Relaxed structures: Pm-3m Ti3InN(110) on P63/mmc WS2(0001)

4 cells of Ti3InN(110) on 11 of WS2(0001), with [001] along [5-4-10]; the film is strained by +1.6% and −4.7% in the plane and +1.8% along its normal. The learned potential PET-MAD placed the film on the substrate, for up to three pairs of terminations. DFT then relaxed up to 6 Å on each side of the interface, with the rest of the substrate held and the rest of the film rigid, and the same atoms of each slab alone.

The interface (16 In, 16 N, 88 S, 48 Ti and 44 W atoms), relaxed in r2SCAN+rVV10:
212
Lattice="-1.5837 8.2292 0 -11.0859 -2.7431 0 0 0 48" pbc="T T F"
S -9.501 -1.83 6.958
S -11.085 0.913 6.958
S -7.917 0.913 6.958
S -4.75 0.913 6.958
S -1.583 0.913 6.958
S -9.501 3.656 6.958
S -6.334 3.656 6.958
S -3.166 3.656 6.958
S -7.917 6.399 6.958
S -4.75 6.399 6.958
S -1.583 6.399 6.958
W -11.086 -0.916 8.52
W -7.919 -0.916 8.52
W -4.752 -0.916 8.52
W -9.503 1.827 8.52
W -6.335 1.827 8.52
W -3.168 1.827 8.52
W -11.086 4.57 8.52
W -7.919 4.57 8.52
W -4.752 4.57 8.52
W -1.584 4.57 8.52
W -3.168 7.313 8.52
S -9.502 -1.829 10.082
S -11.086 0.914 10.082
S -7.918 0.914 10.082
S -4.751 0.914 10.082
S -1.584 0.914 10.082
S -9.502 3.657 10.082
S -6.335 3.657 10.082
S -3.167 3.657 10.082
S -7.918 6.4 10.082
S -4.751 6.4 10.082
S -1.584 6.4 10.082
S -11.086 -0.914 13.135
S -7.919 -0.914 13.135
S -4.751 -0.914 13.135
S -9.502 1.829 13.135
S -6.335 1.829 13.135
S -3.167 1.829 13.135
S -11.086 4.572 13.135
S -7.919 4.572 13.135
S -4.751 4.572 13.135
S -1.584 4.572 13.135
S -3.167 7.315 13.135
W -9.502 -1.829 14.696
W -11.086 0.914 14.696
W -7.919 0.914 14.696
W -4.751 0.914 14.696
W -1.584 0.914 14.696
W -9.502 3.657 14.696
W -6.335 3.657 14.696
W -3.167 3.657 14.696
W -7.919 6.4 14.696
W -4.751 6.4 14.696
W -1.584 6.4 14.696
S -11.086 -0.914 16.258
S -7.919 -0.914 16.258
S -4.751 -0.914 16.258
S -9.502 1.829 16.258
S -6.335 1.829 16.258
S -3.167 1.829 16.258
S -11.086 4.572 16.258
S -7.919 4.572 16.258
S -4.751 4.572 16.258
S -1.584 4.572 16.258
S -3.167 7.315 16.258
S -9.502 -1.829 19.344
S -11.086 0.914 19.344
S -7.919 0.914 19.344
S -4.751 0.914 19.344
S -1.584 0.914 19.344
S -9.502 3.657 19.344
S -6.335 3.657 19.344
S -3.167 3.657 19.344
S -7.919 6.4 19.344
S -4.751 6.4 19.344
S -1.584 6.4 19.344
W -11.086 -0.914 20.906
W -7.919 -0.914 20.906
W -4.751 -0.914 20.906
W -9.502 1.829 20.906
W -6.335 1.829 20.906
W -3.167 1.829 20.906
W -11.086 4.572 20.906
W -7.919 4.572 20.906
W -4.751 4.572 20.906
W -1.584 4.572 20.906
W -3.167 7.315 20.906
S -9.502 -1.829 22.468
S -11.086 0.914 22.468
S -7.919 0.914 22.468
S -4.751 0.914 22.468
S -1.584 0.914 22.468
S -9.502 3.657 22.468
S -6.335 3.657 22.468
S -3.167 3.657 22.468
S -7.919 6.4 22.468
S -4.751 6.4 22.468
S -1.584 6.4 22.468
S -6.316 1.86 25.523
S -11.075 -0.916 25.596
S -7.908 -0.882 25.561
S -4.744 -0.892 25.634
S -3.131 1.838 25.626
S -9.534 1.872 25.553
S -11.102 4.591 25.565
S -7.94 4.603 25.586
S -4.75 4.602 25.586
S -1.647 4.596 25.618
S -3.174 7.36 25.585
W -9.443 -1.834 27.127
W -11.111 0.936 27.113
W -7.906 0.986 27.084
W -4.763 0.999 27.145
W -9.532 3.691 27.134
W -6.341 3.668 27.106
W -7.967 6.408 27.142
W -1.554 0.901 27.184
W -3.237 3.646 27.175
W -4.694 6.409 27.157
W -1.606 6.467 27.153
S -10.978 -0.858 28.727
S -4.726 -0.856 28.737
S -9.518 1.822 28.703
S -6.379 1.865 28.715
S -1.635 4.584 28.744
S -7.909 -0.781 28.76
S -11.125 4.582 28.823
S -7.941 4.58 28.841
S -4.838 4.591 28.794
S -3.16 7.296 28.837
S -3.158 1.683 28.955
Ti -9.469 3.551 30.32
Ti -7.969 6.496 30.342
Ti -1.282 0.937 30.424
Ti -3.466 3.555 30.397
Ti -9.114 -1.736 30.615
Ti -6.75 3.482 30.619
Ti -3.641 -0.184 30.861
Ti -1.077 4.646 30.991
Ti -7.965 0.887 31.724
N -7.604 -1.218 31.961
N -8.273 2.93 31.971
N -2.042 0.133 32.131
In -5.159 1.662 32.135
In -5.922 5.655 32.149
Ti -3.169 6.32 32.075
In -10.687 0.035 32.205
In -11.495 4.31 32.203
N -2.7 4.261 32.151
Ti -2.375 2.2 32.425
Ti -8.692 4.979 32.374
Ti -6.156 -0.715 33.44
Ti -9.705 2.442 33.459
Ti -8.879 -1.432 33.649
Ti -0.572 0.464 33.62
Ti -6.96 3.139 33.648
Ti -4.197 3.995 33.602
Ti -3.379 -0.217 33.668
Ti -1.411 4.683 33.711
N -10.29 -1.888 35.125
N -4.824 -0.513 35.096
In -7.926 0.86 35.098
N -11.031 2.236 35.106
N -5.558 3.613 35.119
Ti -11.433 4.289 35.137
In -8.716 4.976 35.149
Ti -6.006 5.667 35.108
In -3.181 6.351 35.139
Ti -10.728 0.168 35.17
Ti -5.121 1.552 35.153
In -2.382 2.232 35.187
Ti -8.903 -1.533 36.62
Ti -6.151 -0.852 36.624
Ti -3.36 -0.161 36.62
Ti -0.608 0.52 36.624
Ti -9.695 2.582 36.62
Ti -6.943 3.263 36.624
Ti -4.152 3.953 36.62
Ti -1.4 4.635 36.624
N -7.53 -1.191 38.125
In -10.696 0.181 38.114
N -1.987 0.18 38.125
Ti -7.926 0.867 38.125
In -5.153 1.553 38.114
Ti -2.383 2.238 38.125
N -8.322 2.924 38.125
In -11.488 4.296 38.114
N -2.779 4.295 38.125
Ti -8.718 4.981 38.125
In -5.945 5.667 38.114
Ti -3.175 6.353 38.125
Ti -8.88 -1.514 39.671
Ti -6.19 -0.876 39.672
Ti -3.337 -0.143 39.671
Ti -0.647 0.495 39.672
Ti -9.672 2.6 39.671
Ti -6.982 3.238 39.672
Ti -4.129 3.972 39.671
Ti -1.439 4.61 39.672
N -10.303 -1.887 40.966
N -4.76 -0.515 40.966
In -7.932 0.861 41.039
N -11.095 2.228 40.966
In -2.389 2.233 41.039
N -5.552 3.599 40.966
In -8.724 4.976 41.039
In -3.181 6.347 41.039
Ti -10.706 0.176 41.184
Ti -5.163 1.548 41.184
Ti -11.498 4.291 41.184
Ti -5.955 5.662 41.184

The strained slab of Pm-3m Ti3InN(110) alone (16 In, 16 N and 48 Ti atoms), relaxed in r2SCAN+rVV10:
80
Lattice="-1.5837 8.2292 0 -11.0859 -2.7431 0 0 0 24" pbc="T T F"
Ti -8.761 -1.489 6.71
Ti -6.307 -0.825 6.705
Ti -3.218 -0.118 6.71
Ti -0.764 0.547 6.705
Ti -9.553 2.625 6.71
Ti -7.099 3.29 6.705
Ti -4.01 3.997 6.71
Ti -1.556 4.661 6.705
In -10.7 0.215 8.012
In -5.157 1.587 8.012
In -11.491 4.33 8.012
In -5.948 5.701 8.012
N -7.532 -1.156 8.229
N -1.989 0.215 8.229
N -8.324 2.958 8.229
N -2.781 4.33 8.229
Ti -7.927 0.901 8.3
Ti -2.384 2.272 8.3
Ti -8.719 5.015 8.3
Ti -3.176 6.387 8.3
Ti -8.931 -1.504 9.68
Ti -6.132 -0.808 9.679
Ti -3.388 -0.133 9.68
Ti -0.589 0.563 9.679
Ti -9.723 2.611 9.68
Ti -6.923 3.307 9.679
Ti -4.18 3.982 9.68
Ti -1.38 4.678 9.679
Ti -10.699 0.216 11.132
Ti -5.156 1.587 11.132
Ti -11.49 4.33 11.132
Ti -5.947 5.702 11.132
N -10.304 -1.842 11.185
N -4.761 -0.47 11.185
In -7.927 0.901 11.197
N -11.096 2.273 11.185
In -2.384 2.273 11.197
N -5.553 3.644 11.185
In -8.719 5.016 11.197
In -3.176 6.387 11.197
Ti -8.908 -1.497 12.675
Ti -6.155 -0.816 12.679
Ti -3.365 -0.126 12.675
Ti -0.612 0.556 12.679
Ti -9.7 2.618 12.675
Ti -6.947 3.299 12.679
Ti -4.157 3.989 12.675
Ti -1.404 4.67 12.679
N -7.535 -1.155 14.18
In -10.701 0.217 14.168
N -1.992 0.216 14.18
Ti -7.931 0.902 14.179
In -5.158 1.588 14.168
Ti -2.388 2.274 14.179
N -8.327 2.959 14.18
In -11.493 4.331 14.168
N -2.784 4.331 14.18
Ti -8.723 5.017 14.179
In -5.95 5.703 14.168
Ti -3.18 6.388 14.179
Ti -8.885 -1.479 15.725
Ti -6.194 -0.84 15.726
Ti -3.342 -0.107 15.725
Ti -0.651 0.531 15.726
Ti -9.677 2.636 15.725
Ti -6.986 3.274 15.726
Ti -4.134 4.007 15.725
Ti -1.443 4.646 15.726
N -10.308 -1.851 17.021
N -4.765 -0.479 17.021
N -11.1 2.264 17.021
N -5.557 3.635 17.021
In -7.937 0.897 17.094
In -2.394 2.268 17.094
In -8.728 5.011 17.094
In -3.185 6.383 17.094
Ti -10.71 0.212 17.239
Ti -5.168 1.583 17.239
Ti -11.502 4.326 17.239
Ti -5.959 5.698 17.239

The interface (16 In, 16 N, 88 S, 48 Ti and 44 W atoms), relaxed in r2SCAN+rVV10:
212
Lattice="-1.5837 8.2292 0 -11.0859 -2.7431 0 0 0 48" pbc="T T F"
S -9.501 -1.83 6.516
S -11.085 0.913 6.516
S -7.917 0.913 6.516
S -4.75 0.913 6.516
S -1.583 0.913 6.516
S -9.501 3.656 6.516
S -6.334 3.656 6.516
S -3.166 3.656 6.516
S -7.917 6.399 6.516
S -4.75 6.399 6.516
S -1.583 6.399 6.516
W -11.086 -0.916 8.078
W -7.919 -0.916 8.078
W -4.752 -0.916 8.078
W -9.503 1.827 8.078
W -6.335 1.827 8.078
W -3.168 1.827 8.078
W -11.086 4.57 8.078
W -7.919 4.57 8.078
W -4.752 4.57 8.078
W -1.584 4.57 8.078
W -3.168 7.313 8.078
S -9.502 -1.829 9.64
S -11.086 0.914 9.64
S -7.918 0.914 9.64
S -4.751 0.914 9.64
S -1.584 0.914 9.64
S -9.502 3.657 9.64
S -6.335 3.657 9.64
S -3.167 3.657 9.64
S -7.918 6.4 9.64
S -4.751 6.4 9.64
S -1.584 6.4 9.64
S -11.086 -0.914 12.693
S -7.919 -0.914 12.693
S -4.751 -0.914 12.693
S -9.502 1.829 12.693
S -6.335 1.829 12.693
S -3.167 1.829 12.693
S -11.086 4.572 12.693
S -7.919 4.572 12.693
S -4.751 4.572 12.693
S -1.584 4.572 12.693
S -3.167 7.315 12.693
W -9.502 -1.829 14.255
W -11.086 0.914 14.255
W -7.919 0.914 14.255
W -4.751 0.914 14.255
W -1.584 0.914 14.255
W -9.502 3.657 14.255
W -6.335 3.657 14.255
W -3.167 3.657 14.255
W -7.919 6.4 14.255
W -4.751 6.4 14.255
W -1.584 6.4 14.255
S -11.086 -0.914 15.816
S -7.919 -0.914 15.816
S -4.751 -0.914 15.816
S -9.502 1.829 15.816
S -6.335 1.829 15.816
S -3.167 1.829 15.816
S -11.086 4.572 15.816
S -7.919 4.572 15.816
S -4.751 4.572 15.816
S -1.584 4.572 15.816
S -3.167 7.315 15.816
S -9.502 -1.829 18.903
S -11.086 0.914 18.903
S -7.919 0.914 18.903
S -4.751 0.914 18.903
S -1.584 0.914 18.903
S -9.502 3.657 18.903
S -6.335 3.657 18.903
S -3.167 3.657 18.903
S -7.919 6.4 18.903
S -4.751 6.4 18.903
S -1.584 6.4 18.903
W -11.086 -0.914 20.464
W -7.919 -0.914 20.464
W -4.751 -0.914 20.464
W -9.502 1.829 20.464
W -6.335 1.829 20.464
W -3.167 1.829 20.464
W -11.086 4.572 20.464
W -7.919 4.572 20.464
W -4.751 4.572 20.464
W -1.584 4.572 20.464
W -3.167 7.315 20.464
S -9.502 -1.829 22.026
S -11.086 0.914 22.026
S -7.919 0.914 22.026
S -4.751 0.914 22.026
S -1.584 0.914 22.026
S -9.502 3.657 22.026
S -6.335 3.657 22.026
S -3.167 3.657 22.026
S -7.919 6.4 22.026
S -4.751 6.4 22.026
S -1.584 6.4 22.026
S -11.12 -0.935 25.108
S -7.919 -0.915 25.117
S -9.52 1.831 25.091
S -3.183 1.864 25.142
S -11.087 4.574 25.08
S -7.873 4.583 25.119
S -1.605 4.565 25.147
S -3.174 7.331 25.142
S -4.758 -0.827 25.193
S -6.263 1.836 25.163
S -4.703 4.609 25.164
W -7.93 0.949 26.646
W -9.511 3.675 26.645
W -9.533 -1.857 26.664
W -11.093 0.878 26.675
W -1.626 0.954 26.671
W -3.161 3.633 26.721
W -6.282 3.666 26.687
W -7.925 6.402 26.701
W -4.768 6.448 26.713
W -1.546 6.428 26.684
W -4.676 1.006 26.812
S -7.981 -0.875 28.187
S -9.491 1.842 28.234
S -7.925 4.53 28.243
S -3.166 7.326 28.23
S -11.121 -0.939 28.274
S -4.794 -0.891 28.318
S -6.399 1.867 28.283
S -11.041 4.579 28.28
S -4.725 4.638 28.346
S -1.527 4.59 28.251
S -3.48 1.728 29.123
Ti -2.989 3.85 29.997
Ti -1.867 0.367 30.213
Ti -8.15 2.874 30.264
Ti -7.202 -1.309 30.393
Ti -4.537 5.85 31.395
In -1.755 6.496 31.447
N -8.764 -1.64 31.471
N -3.18 -0.322 31.538
Ti -3.767 1.721 31.532
N -9.574 2.467 31.486
Ti -10.064 4.523 31.471
Ti -9.236 0.399 31.55
In -6.475 1.071 31.598
In -0.922 2.551 31.62
N -4.074 3.825 31.627
In -7.24 5.12 31.672
Ti -10.223 -2.038 32.854
Ti -4.655 -0.685 32.895
Ti -11.003 2.151 32.905
Ti -5.489 3.447 32.98
Ti -7.439 -1.331 33.144
Ti -1.864 0.051 33.12
Ti -8.23 2.787 33.123
Ti -2.674 4.196 33.098
N -5.929 -0.955 34.519
In -9.161 0.43 34.514
N -0.38 0.437 34.51
In -3.603 1.799 34.525
In -9.951 4.548 34.504
N -1.189 4.56 34.517
In -4.405 5.921 34.514
Ti -6.352 1.088 34.578
Ti -0.829 2.497 34.562
N -6.752 3.147 34.55
Ti -7.159 5.214 34.61
Ti -1.611 6.603 34.563
Ti -10.088 -1.941 36.035
Ti -7.323 -1.253 36.04
Ti -4.545 -0.569 36.035
Ti -1.78 0.119 36.04
Ti -10.88 2.174 36.035
Ti -8.114 2.862 36.04
Ti -5.337 3.545 36.035
Ti -2.571 4.233 36.04
N -8.693 -1.601 37.525
N -3.15 -0.229 37.525
Ti -9.124 0.45 37.513
In -6.36 1.142 37.507
Ti -3.581 1.822 37.513
N -9.485 2.514 37.525
In -0.817 2.514 37.507
N -3.942 3.885 37.525
Ti -9.916 4.565 37.513
In -7.152 5.257 37.507
Ti -4.373 5.937 37.513
In -1.609 6.628 37.507
Ti -10.148 -1.961 38.954
Ti -4.605 -0.59 38.954
Ti -10.94 2.153 38.954
Ti -5.397 3.525 38.954
Ti -7.391 -1.28 39.114
Ti -1.848 0.091 39.114
Ti -8.183 2.834 39.114
Ti -2.64 4.206 39.114
N -6.008 -0.935 40.534
In -9.166 0.432 40.496
N -0.465 0.436 40.534
Ti -6.43 1.128 40.455
In -3.624 1.803 40.496
Ti -0.887 2.5 40.455
N -6.8 3.18 40.534
In -9.958 4.547 40.496
N -1.257 4.551 40.534
Ti -7.222 5.243 40.455
In -4.415 5.918 40.496
Ti -1.679 6.615 40.455
Ti -10.125 -1.918 41.664
Ti -4.582 -0.547 41.664
Ti -10.917 2.196 41.664
Ti -5.374 3.568 41.664

The strained slab of Pm-3m Ti3InN(110) alone (16 In, 16 N and 48 Ti atoms), relaxed in r2SCAN+rVV10:
80
Lattice="-1.5837 8.2292 0 -11.0859 -2.7431 0 0 0 25.6" pbc="T T F"
Ti -7.449 -1.281 7.122
Ti -1.906 0.09 7.122
Ti -8.241 2.832 7.122
Ti -2.698 4.204 7.122
N -8.854 -1.659 8.274
N -3.311 -0.287 8.274
In -6.471 1.069 8.264
In -0.928 2.441 8.264
N -9.646 2.456 8.274
N -4.103 3.827 8.274
In -7.263 5.184 8.264
In -1.72 6.555 8.264
Ti -9.285 0.401 8.387
Ti -3.742 1.772 8.387
Ti -10.077 4.515 8.386
Ti -4.534 5.887 8.387
Ti -10.242 -2.012 9.688
Ti -4.699 -0.64 9.688
Ti -11.034 2.104 9.688
Ti -5.491 3.475 9.688
Ti -7.449 -1.325 9.877
Ti -1.906 0.047 9.877
Ti -8.241 2.79 9.877
Ti -2.698 4.162 9.877
N -5.973 -0.949 11.293
In -9.172 0.429 11.299
N -0.43 0.422 11.293
Ti -6.377 1.106 11.306
In -3.629 1.8 11.299
Ti -0.834 2.477 11.306
N -6.765 3.165 11.293
In -9.964 4.543 11.299
N -1.222 4.537 11.293
Ti -7.169 5.22 11.306
In -4.421 5.915 11.299
Ti -1.626 6.592 11.306
Ti -10.117 -1.956 12.801
Ti -7.352 -1.268 12.806
Ti -4.574 -0.585 12.801
Ti -1.809 0.103 12.806
Ti -10.909 2.158 12.801
Ti -8.144 2.846 12.806
Ti -5.366 3.53 12.801
Ti -2.601 4.218 12.806
N -8.722 -1.616 14.291
N -3.179 -0.245 14.291
Ti -9.153 0.435 14.279
In -6.389 1.127 14.273
Ti -3.61 1.806 14.279
N -9.514 2.498 14.291
In -0.846 2.498 14.273
N -3.971 3.87 14.291
Ti -9.945 4.549 14.279
In -7.181 5.241 14.273
Ti -4.402 5.921 14.279
In -1.638 6.613 14.273
Ti -10.177 -1.977 15.72
Ti -4.634 -0.605 15.72
Ti -10.969 2.138 15.72
Ti -5.426 3.509 15.72
Ti -7.42 -1.296 15.88
Ti -1.877 0.075 15.88
Ti -8.212 2.819 15.88
Ti -2.669 4.19 15.88
Ti -6.459 1.113 17.221
Ti -0.916 2.484 17.221
Ti -7.251 5.227 17.221
Ti -1.708 6.599 17.221
N -6.037 -0.951 17.3
In -9.196 0.416 17.262
N -0.494 0.421 17.3
In -3.653 1.788 17.262
N -6.829 3.164 17.3
In -9.987 4.531 17.262
N -1.286 4.535 17.3
In -4.444 5.902 17.262
Ti -10.154 -1.934 18.43
Ti -4.612 -0.562 18.43
Ti -10.946 2.181 18.43
Ti -5.403 3.552 18.43

The interface (16 In, 16 N, 88 S, 48 Ti and 44 W atoms), relaxed in r2SCAN+rVV10:
212
Lattice="-1.5837 8.2292 0 -11.0859 -2.7431 0 0 0 48" pbc="T T F"
S -9.501 -1.83 6.526
S -11.085 0.913 6.526
S -7.917 0.913 6.526
S -4.75 0.913 6.526
S -1.583 0.913 6.526
S -9.501 3.656 6.526
S -6.334 3.656 6.526
S -3.166 3.656 6.526
S -7.917 6.399 6.526
S -4.75 6.399 6.526
S -1.583 6.399 6.526
W -11.086 -0.916 8.087
W -7.919 -0.916 8.087
W -4.752 -0.916 8.087
W -9.503 1.827 8.087
W -6.335 1.827 8.087
W -3.168 1.827 8.087
W -11.086 4.57 8.087
W -7.919 4.57 8.087
W -4.752 4.57 8.087
W -1.584 4.57 8.087
W -3.168 7.313 8.087
S -9.502 -1.829 9.649
S -11.086 0.914 9.649
S -7.918 0.914 9.649
S -4.751 0.914 9.649
S -1.584 0.914 9.649
S -9.502 3.657 9.649
S -6.335 3.657 9.649
S -3.167 3.657 9.649
S -7.918 6.4 9.649
S -4.751 6.4 9.649
S -1.584 6.4 9.649
S -11.086 -0.914 12.702
S -7.919 -0.914 12.702
S -4.751 -0.914 12.702
S -9.502 1.829 12.702
S -6.335 1.829 12.702
S -3.167 1.829 12.702
S -11.086 4.572 12.702
S -7.919 4.572 12.702
S -4.751 4.572 12.702
S -1.584 4.572 12.702
S -3.167 7.315 12.702
W -9.502 -1.829 14.264
W -11.086 0.914 14.264
W -7.919 0.914 14.264
W -4.751 0.914 14.264
W -1.584 0.914 14.264
W -9.502 3.657 14.264
W -6.335 3.657 14.264
W -3.167 3.657 14.264
W -7.919 6.4 14.264
W -4.751 6.4 14.264
W -1.584 6.4 14.264
S -11.086 -0.914 15.826
S -7.919 -0.914 15.826
S -4.751 -0.914 15.826
S -9.502 1.829 15.826
S -6.335 1.829 15.826
S -3.167 1.829 15.826
S -11.086 4.572 15.826
S -7.919 4.572 15.826
S -4.751 4.572 15.826
S -1.584 4.572 15.826
S -3.167 7.315 15.826
S -9.502 -1.829 18.912
S -11.086 0.914 18.912
S -7.919 0.914 18.912
S -4.751 0.914 18.912
S -1.584 0.914 18.912
S -9.502 3.657 18.912
S -6.335 3.657 18.912
S -3.167 3.657 18.912
S -7.919 6.4 18.912
S -4.751 6.4 18.912
S -1.584 6.4 18.912
W -11.086 -0.914 20.474
W -7.919 -0.914 20.474
W -4.751 -0.914 20.474
W -9.502 1.829 20.474
W -6.335 1.829 20.474
W -3.167 1.829 20.474
W -11.086 4.572 20.474
W -7.919 4.572 20.474
W -4.751 4.572 20.474
W -1.584 4.572 20.474
W -3.167 7.315 20.474
S -9.502 -1.829 22.035
S -11.086 0.914 22.035
S -7.919 0.914 22.035
S -4.751 0.914 22.035
S -1.584 0.914 22.035
S -9.502 3.657 22.035
S -6.335 3.657 22.035
S -3.167 3.657 22.035
S -7.919 6.4 22.035
S -4.751 6.4 22.035
S -1.584 6.4 22.035
S -7.902 -0.914 25.106
S -9.514 1.812 25.122
S -6.315 1.832 25.133
S -11.087 4.552 25.129
S -7.911 4.58 25.112
S -11.094 -0.931 25.169
S -4.71 -0.9 25.192
S -3.158 1.854 25.18
S -4.717 4.588 25.178
S -1.578 4.563 25.194
S -3.17 7.305 25.182
W -9.468 -1.846 26.685
W -11.066 0.902 26.73
W -7.921 0.915 26.679
W -1.592 0.902 26.741
W -4.742 0.95 26.737
W -9.486 3.643 26.687
W -6.343 3.671 26.677
W -7.921 6.402 26.691
W -1.564 6.405 26.735
W -3.158 3.666 26.771
W -4.732 6.393 26.774
S -7.909 -0.91 28.231
S -11.047 -0.978 28.313
S -4.785 -0.877 28.332
S -9.484 1.83 28.267
S -3.16 1.831 28.321
S -6.362 1.869 28.267
S -4.792 4.543 28.336
S -11.036 4.567 28.275
S -7.916 4.567 28.268
S -3.14 7.318 28.322
S -1.514 4.6 28.365
Ti -6.189 3.711 30.599
Ti -10.979 -1.783 30.807
Ti -5.326 -0.568 30.82
Ti -11.816 2.301 30.798
In -8.192 -1.162 31.109
In -2.629 0.208 31.107
N -11.382 0.307 31.146
In -8.977 2.967 31.077
In -3.428 4.329 31.127
N -6.564 5.585 31.072
N -5.744 1.406 31.186
N -12.189 4.392 31.182
Ti -9.943 0.599 32.459
Ti -7.215 1.254 32.453
Ti -4.411 1.982 32.461
Ti -1.667 2.608 32.479
Ti -10.729 4.692 32.464
Ti -7.995 5.308 32.456
Ti -5.204 6.008 32.479
Ti -2.476 6.711 32.506
In -10.96 -1.834 33.988
In -5.418 -0.489 33.981
N -8.581 0.909 34.001
In -11.752 2.277 34.001
N -3.042 2.267 34.01
In -6.214 3.63 33.986
N -9.375 5.025 34.002
N -3.849 6.382 34.018
Ti -8.18 -1.147 34.089
Ti -2.656 0.212 34.082
Ti -8.989 2.965 34.089
Ti -3.44 4.324 34.111
Ti -9.977 0.55 35.52
Ti -7.196 1.245 35.52
Ti -4.442 1.92 35.518
Ti -1.654 2.606 35.532
Ti -10.772 4.681 35.523
Ti -7.986 5.348 35.522
Ti -5.235 6.039 35.528
Ti -2.449 6.731 35.53
Ti -10.961 -1.848 37.016
In -8.189 -1.161 37.024
Ti -5.418 -0.476 37.016
N -11.361 0.209 37.039
In -2.646 0.211 37.024
N -5.818 1.58 37.039
Ti -11.753 2.267 37.016
In -8.98 2.954 37.024
Ti -6.21 3.639 37.016
N -12.153 4.323 37.039
In -3.438 4.326 37.024
N -6.61 5.695 37.039
Ti -9.975 0.557 38.51
Ti -7.197 1.238 38.519
Ti -4.432 1.928 38.51
Ti -1.654 2.609 38.519
Ti -10.767 4.672 38.51
Ti -7.989 5.352 38.519
Ti -5.224 6.043 38.51
Ti -2.446 6.724 38.519
N -8.588 0.895 39.947
N -3.045 2.266 39.947
N -9.38 5.009 39.947
N -3.837 6.381 39.947
Ti -8.184 -1.161 40.029
Ti -2.641 0.211 40.029
Ti -8.976 2.954 40.029
Ti -3.433 4.325 40.029
In -10.955 -1.846 40.092
In -5.412 -0.474 40.092
In -11.747 2.269 40.092
In -6.204 3.64 40.092
Ti -9.848 0.564 41.46
Ti -7.319 1.231 41.465
Ti -4.305 1.936 41.46
Ti -1.776 2.602 41.465
Ti -10.64 4.679 41.46
Ti -8.111 5.345 41.465
Ti -5.097 6.05 41.46
Ti -2.568 6.717 41.465

The strained slab of Pm-3m Ti3InN(110) alone (16 In, 16 N and 48 Ti atoms), relaxed in r2SCAN+rVV10:
80
Lattice="-1.5837 8.2292 0 -11.0859 -2.7431 0 0 0 24" pbc="T T F"
Ti -10.94 -1.841 6.701
Ti -5.396 -0.472 6.701
Ti -11.732 2.275 6.7
Ti -6.188 3.644 6.701
In -8.167 -1.158 6.816
In -2.624 0.214 6.815
In -8.958 2.957 6.817
In -3.416 4.328 6.816
N -11.333 0.208 6.92
N -5.791 1.582 6.921
N -12.125 4.321 6.919
N -6.583 5.696 6.92
Ti -9.918 0.575 8.258
Ti -7.209 1.224 8.258
Ti -4.374 1.945 8.259
Ti -1.666 2.597 8.259
Ti -10.709 4.688 8.259
Ti -8.001 5.339 8.258
Ti -5.166 6.06 8.259
Ti -2.458 6.711 8.259
In -10.938 -1.844 9.766
In -5.395 -0.472 9.766
N -8.563 0.9 9.79
In -11.73 2.271 9.766
N -3.02 2.272 9.79
In -6.187 3.642 9.766
N -9.355 5.015 9.79
N -3.812 6.386 9.79
Ti -8.167 -1.157 9.863
Ti -2.624 0.214 9.863
Ti -8.958 2.957 9.864
Ti -3.416 4.329 9.864
Ti -9.951 0.555 11.302
Ti -7.173 1.245 11.302
Ti -4.408 1.927 11.302
Ti -1.63 2.617 11.302
Ti -10.743 4.67 11.302
Ti -7.965 5.359 11.302
Ti -5.2 6.042 11.302
Ti -2.422 6.731 11.302
Ti -10.935 -1.842 12.79
In -8.162 -1.155 12.798
Ti -5.392 -0.47 12.79
N -11.334 0.215 12.813
In -2.619 0.217 12.798
N -5.791 1.586 12.813
Ti -11.727 2.273 12.79
In -8.954 2.96 12.798
Ti -6.184 3.645 12.79
N -12.126 4.329 12.813
In -3.411 4.332 12.798
N -6.583 5.701 12.813
Ti -9.949 0.563 14.284
Ti -7.171 1.244 14.293
Ti -4.406 1.934 14.284
Ti -1.628 2.615 14.293
Ti -10.74 4.678 14.284
Ti -7.962 5.358 14.293
Ti -5.197 6.049 14.284
Ti -2.419 6.73 14.293
N -8.561 0.901 15.721
N -3.018 2.272 15.721
N -9.353 5.015 15.721
N -3.81 6.387 15.721
Ti -8.158 -1.155 15.803
Ti -2.615 0.217 15.803
Ti -8.949 2.96 15.803
Ti -3.406 4.331 15.803
In -10.929 -1.84 15.866
In -5.386 -0.468 15.866
In -11.721 2.275 15.866
In -6.178 3.646 15.866
Ti -9.822 0.57 17.234
Ti -7.293 1.237 17.239
Ti -4.279 1.942 17.234
Ti -1.75 2.608 17.239
Ti -10.614 4.685 17.234
Ti -8.085 5.351 17.239
Ti -5.071 6.056 17.234
Ti -2.542 6.723 17.239
